Relaxed surfaces of CdY2Au6 (I4/mmm)

Miller indices refer to the conventional cell with roughly a = 3.7 Å, c = 26.8 Å. A slab's termination, or an adsorbate's site, needn't be the most stable one. Unless it was free, the lattice is the bulk crystal's, which may come from another functional.

A (110) slab (24 Au, 4 Cd and 8 Y atoms), relaxed in r2SCAN:
36
Lattice="5.207 0 0 -2.6035 13.427 0 0 0 23.1105" pbc="T T F"
Au 2.6 1.425 7.62
Y 2.605 4.435 7.554
Au 0 5.957 7.615
Au 2.604 7.47 7.615
Y -0.002 8.992 7.554
Au 0.003 12.002 7.62
Cd 0 0 7.675
Au -0.001 2.901 7.753
Au 2.605 10.526 7.753
Cd 2.604 0 10.224
Au 2.61 2.957 10.206
Y 0.006 4.464 10.242
Au 2.607 5.946 10.213
Au -0.003 7.481 10.213
Y 2.598 8.963 10.242
Au -0.007 10.47 10.206
Au 0.002 1.423 10.345
Au 2.602 12.004 10.345
Au 2.605 1.423 12.765
Au -0.002 12.004 12.765
Cd 0 0 12.887
Au 0.007 2.957 12.905
Y 2.609 4.464 12.869
Au 0.003 5.946 12.898
Au 2.6 7.481 12.898
Y -0.006 8.963 12.869
Au 2.597 10.47 12.905
Cd 2.604 0 15.436
Au 2.602 2.901 15.357
Au 0.001 10.526 15.357
Au -0.003 1.425 15.49
Au 2.603 5.957 15.495
Au 0 7.47 15.495
Au 2.607 12.002 15.49
Y 0.002 4.435 15.556
Y 2.602 8.992 15.556

A (001) slab (6 Au, 1 Cd and 2 Y atoms), relaxed in r2SCAN with the first 3 atoms held:
9
Lattice="3.6819 0 0 0 3.6819 0 0 0 27.2926" pbc="T T F"
Y 1.841 1.841 12.093
Au 0 0 13.608
Au 1.841 1.841 15.119
Cd 0 0 7.802
Au 1.841 1.841 9.028
Au 0 0 10.608
Y 0 0 16.654
Au 1.841 1.841 18.208
Au 0 0 19.458

A (112) slab (24 Au, 4 Cd and 8 Y atoms), relaxed in r2SCAN with the first 14 atoms held:
36
Lattice="5.207 0 0 0 13.6771 0 0 0 25.2506" pbc="T T F"
Au 2.604 2.343 10.756
Y 0 3.866 11.052
Au 2.604 5.354 11.34
Au 0 6.837 11.628
Y 2.604 8.324 11.916
Au 0 9.847 12.211
Au 2.604 11.278 12.489
Cd 0 12.686 12.762
Au 2.604 0.417 13.035
Au 0 1.847 13.312
Y 2.604 3.371 13.608
Au 0 4.858 13.896
Au 2.604 6.341 14.184
Y 0 7.828 14.472
Cd 0 0.158 7.895
Au 2.604 1.435 7.954
Au 0 2.922 8.279
Y 2.604 4.372 8.44
Au 0 5.85 8.776
Au 2.604 7.321 9.071
Y 0 8.798 9.293
Au 2.604 10.251 9.698
Au 0 11.725 9.773
Cd 2.604 13.091 10.134
Au 0 0.872 10.635
Au 2.604 9.327 14.681
Au 0 10.838 15.235
Cd 2.604 12.213 15.405
Au 0 13.624 15.575
Au 2.604 1.384 15.795
Y 0 2.837 16.229
Au 2.604 4.289 16.466
Au 0 5.773 16.733
Y 2.604 7.204 17.073
Au 0 8.733 17.224
Au 2.604 10.028 17.414

A (114) slab (30 Au, 5 Cd and 10 Y atoms), relaxed in r2SCAN:
45
Lattice="5.207 0 0 2.6035 14.4013 0 0 0 28.827" pbc="T T F"
Au 5.216 13.883 8.07
Au 5.217 0.786 8.367
Y 2.611 2.294 8.723
Au 5.214 3.669 9.231
Au 2.607 5.092 9.76
Cd 5.207 11.59 9.843
Au 2.604 12.853 10.093
Y 5.208 6.505 10.181
Au 5.212 14.294 10.838
Au 2.604 7.854 10.932
Y 5.212 1.322 11.203
Au 5.206 9.256 11.33
Au 2.607 2.729 11.7
Cd 2.603 10.556 11.858
Au 5.206 4.197 12.153
Y 2.601 5.574 12.725
Au 5.21 11.947 12.698
Au 2.607 13.336 13.079
Au 5.205 7.023 13.165
Y 2.607 0.378 13.708
Au 2.604 8.357 13.987
Au 5.209 1.781 14.17
Cd 5.207 9.695 14.413
Au 2.601 3.207 14.657
Au 2.603 11.032 14.839
Y 5.204 4.61 15.119
Au 2.6 6.053 15.748
Au 5.209 12.367 15.662
Au 5.204 7.442 16.129
Y 2.606 13.816 16.102
Au 2.605 0.791 16.674
Cd 2.604 8.833 16.969
Au 5.203 2.259 17.127
Au 5.208 10.134 17.497
Y 2.599 3.666 17.624
Au 2.603 11.535 17.895
Au 5.202 5.096 17.989
Y 5.206 12.884 18.646
Au 2.603 6.537 18.734
Cd 5.207 7.799 18.984
Au 2.6 14.297 19.067
Au 2.597 1.318 19.596
Y 5.199 2.694 20.104
Au 2.594 4.202 20.46
Au 5.198 5.506 20.757
